Relaxed crystal structures

Zr4N3 (Pm-3m), relaxed in r2SCAN:
{"group": "Pm-3m", "cell": {"a": 4.584}, "sites": [["Zr", "1a", 0, 0, 0], ["Zr", "3c", 0, 0.5, 0.5], ["N", "3d", 0.5, 0, 0]]}
